Relaxed surfaces of Ag7Ga6Te13 (C2)

Miller indices refer to the conventional cell with roughly a = 13.7 Å, b = 6.4 Å, c = 18.3 Å, beta = 92.4°. A slab's termination, or an adsorbate's site, needn't be the most stable one. Unless it was free, the lattice is the bulk crystal's, which may come from another functional.

A (001) slab (14 Ag, 12 Ga and 26 Te atoms), relaxed in r2SCAN:
52
Lattice="6.3633 0 0 0 13.6772 0 0 0 32.7542" pbc="T T F"
Te 2.114 2.254 7.661
Te 4.549 8.304 8.027
Ag 0.01 0.847 8.292
Ag 0.377 3.809 9.113
Ag 3.519 10.495 9.11
Te 1.65 6.326 9.376
Te 4.569 13.034 9.501
Ga 3.008 1.496 9.971
Ga 6.143 8.107 10.028
Te 1.24 10.306 10.637
Te 4.584 3.516 10.775
Ga 3.124 5.638 11.445
Ga 6.261 12.421 11.468
Te 1.499 0.771 12.04
Te 4.749 7.554 12.204
Ag 3.04 9.706 12.66
Ag 6.274 2.895 12.88
Te 1.653 4.956 13.552
Te 4.787 11.747 13.555
Ag 3.135 0.197 14.217
Ag 6.361 7.021 14.413
Te 1.578 9.208 15.038
Te 4.701 2.324 15.093
Ga 3.118 4.359 15.661
Ga 6.285 11.17 15.665
Te 1.384 13.279 16.311
Te 4.566 6.426 16.443
Ga 6.299 1.669 17.093
Ga 3.104 8.535 17.089
Te 1.519 3.704 17.662
Te 4.759 10.497 17.716
Ag 3.18 12.684 18.341
Ag 6.316 5.831 18.537
Te 4.834 1.072 19.202
Te 1.605 7.958 19.199
Ag 3.092 3.133 19.875
Ag 6.222 9.999 20.094
Te 1.567 12.151 20.55
Te 4.681 5.257 20.714
Ga 6.306 0.39 21.309
Ga 3.08 7.284 21.286
Te 1.402 2.512 21.979
Te 4.422 9.4 22.117
Ga 2.962 11.598 22.726
Ga 6.189 4.532 22.784
Te 1.387 6.671 23.253
Te 4.832 13.379 23.378
Ag 3.559 2.219 23.642
Ag 0.337 9.21 23.644
Ag 3.191 5.181 24.462
Te 1.367 11.402 24.728
Te 5.296 3.774 25.093

A (001) slab with CO2H added as an adsorbate (14 Ag, 1 C, 12 Ga, 1 H, 2 O and 26 Te atoms), relaxed in r2SCAN with the first 27 atoms held:
56
Lattice="6.3633 0 0 0 13.6772 0 0 0 32.7542" pbc="T T F"
Te 2.114 2.254 6.411
Te 4.549 8.304 6.777
Ag 0.01 0.847 7.042
Ag 0.377 3.809 7.863
Ag 3.519 10.495 7.86
Te 1.65 6.326 8.126
Te 4.569 13.034 8.251
Ga 3.008 1.496 8.721
Ga 6.143 8.107 8.778
Te 1.24 10.306 9.387
Te 4.584 3.516 9.525
Ga 3.124 5.638 10.195
Ga 6.261 12.421 10.218
Te 1.499 0.771 10.79
Te 4.749 7.554 10.954
Ag 3.04 9.706 11.41
Ag 6.274 2.895 11.63
Te 1.653 4.956 12.302
Te 4.787 11.747 12.305
Ag 3.135 0.197 12.967
Ag 6.361 7.021 13.163
Te 4.701 2.324 13.843
Te 1.578 9.208 13.788
Ga 3.118 4.359 14.411
Ga 6.285 11.17 14.415
Te 1.384 13.279 15.061
Te 4.566 6.426 15.193
Ga 6.299 1.67 15.84
Ga 3.112 8.538 15.831
Te 1.525 3.697 16.416
Te 4.749 10.515 16.463
Ag 3.152 12.688 17.123
Ag 6.315 5.817 17.279
Te 1.606 7.947 17.932
Te 4.831 1.082 17.952
Ag 3.091 3.141 18.643
Ag 6.268 10.003 18.795
Te 1.537 12.189 19.357
Te 4.69 5.266 19.473
Ga 3.057 7.258 20.02
Ga 6.29 0.474 20.076
Te 1.404 2.562 20.763
Te 4.413 9.414 20.782
Ga 3.099 11.653 21.384
Ga 6.176 4.557 21.562
Te 1.401 6.678 22.011
Te 4.857 13.428 22.152
Ag 0.281 9.181 22.294
Ag 3.573 2.251 22.421
Ag 3.214 5.271 23.291
Te 1.58 11.185 23.546
Te 5.298 3.83 23.882
C 3.049 9.896 24.529
O 4.229 10.528 24.64
O 2.816 8.801 24.946
H 4.838 9.92 25.095

A (001) slab with CO2H added as an adsorbate (14 Ag, 1 C, 12 Ga, 1 H, 2 O and 26 Te atoms), relaxed in r2SCAN with the first 27 atoms held:
56
Lattice="6.3633 0 0 0 13.6772 0 0 0 32.7542" pbc="T T F"
Te 2.114 2.254 6.411
Te 4.549 8.304 6.777
Ag 0.01 0.847 7.042
Ag 0.377 3.809 7.863
Ag 3.519 10.495 7.86
Te 1.65 6.326 8.126
Te 4.569 13.034 8.251
Ga 3.008 1.496 8.721
Ga 6.143 8.107 8.778
Te 1.24 10.306 9.387
Te 4.584 3.516 9.525
Ga 3.124 5.638 10.195
Ga 6.261 12.421 10.218
Te 1.499 0.771 10.79
Te 4.749 7.554 10.954
Ag 3.04 9.706 11.41
Ag 6.274 2.895 11.63
Te 1.653 4.956 12.302
Te 4.787 11.747 12.305
Ag 3.135 0.197 12.967
Ag 6.361 7.021 13.163
Te 4.701 2.324 13.843
Te 1.578 9.208 13.788
Ga 3.118 4.359 14.411
Ga 6.285 11.17 14.415
Te 1.384 13.279 15.061
Te 4.566 6.426 15.193
Ga 6.305 1.674 15.837
Ga 3.104 8.534 15.837
Te 1.526 3.701 16.418
Te 4.766 10.49 16.469
Ag 3.208 12.69 17.072
Ag 6.314 5.824 17.283
Te 1.602 7.952 17.947
Te 4.835 1.093 17.95
Ag 3.08 3.144 18.653
Ag 6.231 9.993 18.855
Te 1.562 12.174 19.278
Te 4.696 5.254 19.479
Ga 6.324 0.44 20.036
Ga 3.061 7.25 20.027
Te 1.425 2.521 20.782
Te 4.393 9.388 20.854
Ga 3.036 11.636 21.362
Ga 6.186 4.533 21.568
Te 1.398 6.668 22.017
Te 4.921 13.324 22.122
Ag 3.616 2.164 22.415
Ag 0.267 9.166 22.394
Ag 3.204 5.222 23.268
Te 1.413 11.351 23.455
Te 5.291 3.787 23.875
O 3.055 10.437 24.371
C 2.742 9.413 25.138
O 1.631 8.983 25.343
H 3.653 8.981 25.584

A (001) slab with CO2H added as an adsorbate (14 Ag, 1 C, 12 Ga, 1 H, 2 O and 26 Te atoms), relaxed in r2SCAN with the first 27 atoms held:
56
Lattice="6.3633 0 0 0 13.6772 0 0 0 32.7542" pbc="T T F"
Te 2.114 2.254 6.411
Te 4.549 8.304 6.777
Ag 0.01 0.847 7.042
Ag 0.377 3.809 7.863
Ag 3.519 10.495 7.86
Te 1.65 6.326 8.126
Te 4.569 13.034 8.251
Ga 3.008 1.496 8.721
Ga 6.143 8.107 8.778
Te 1.24 10.306 9.387
Te 4.584 3.516 9.525
Ga 3.124 5.638 10.195
Ga 6.261 12.421 10.218
Te 1.499 0.771 10.79
Te 4.749 7.554 10.954
Ag 3.04 9.706 11.41
Ag 6.274 2.895 11.63
Te 1.653 4.956 12.302
Te 4.787 11.747 12.305
Ag 3.135 0.197 12.967
Ag 6.361 7.021 13.163
Te 4.701 2.324 13.843
Te 1.578 9.208 13.788
Ga 3.118 4.359 14.411
Ga 6.285 11.17 14.415
Te 1.384 13.279 15.061
Te 4.566 6.426 15.193
Ga 3.095 8.526 15.839
Ga 6.308 1.674 15.859
Te 1.537 3.698 16.432
Te 4.765 10.494 16.448
Ag 3.275 12.738 16.998
Ag 6.265 5.78 17.304
Te 1.559 7.927 17.909
Te 4.868 1.093 18.025
Ag 3.106 3.16 18.673
Ag 0.011 10.112 18.747
Te 1.705 12.247 19.272
Te 4.663 5.301 19.53
Ga 3.005 7.307 20.023
Ga 0.01 0.366 20.104
Te 4.444 9.398 20.651
Te 1.338 2.601 20.757
Ga 3.005 11.462 21.431
Ga 6.188 4.657 21.623
Te 1.394 6.793 22.064
Te 5.151 13.039 22.272
Ag 3.226 2.985 22.598
Ag 6.186 9.025 22.801
Te 1.082 11.43 23.312
Ag 3.581 6.058 23.499
Te 5.255 4.018 23.946
O 3.312 10.335 23.961
O 4.303 8.341 24.198
C 3.332 9.128 24.325
H 2.412 8.725 24.789
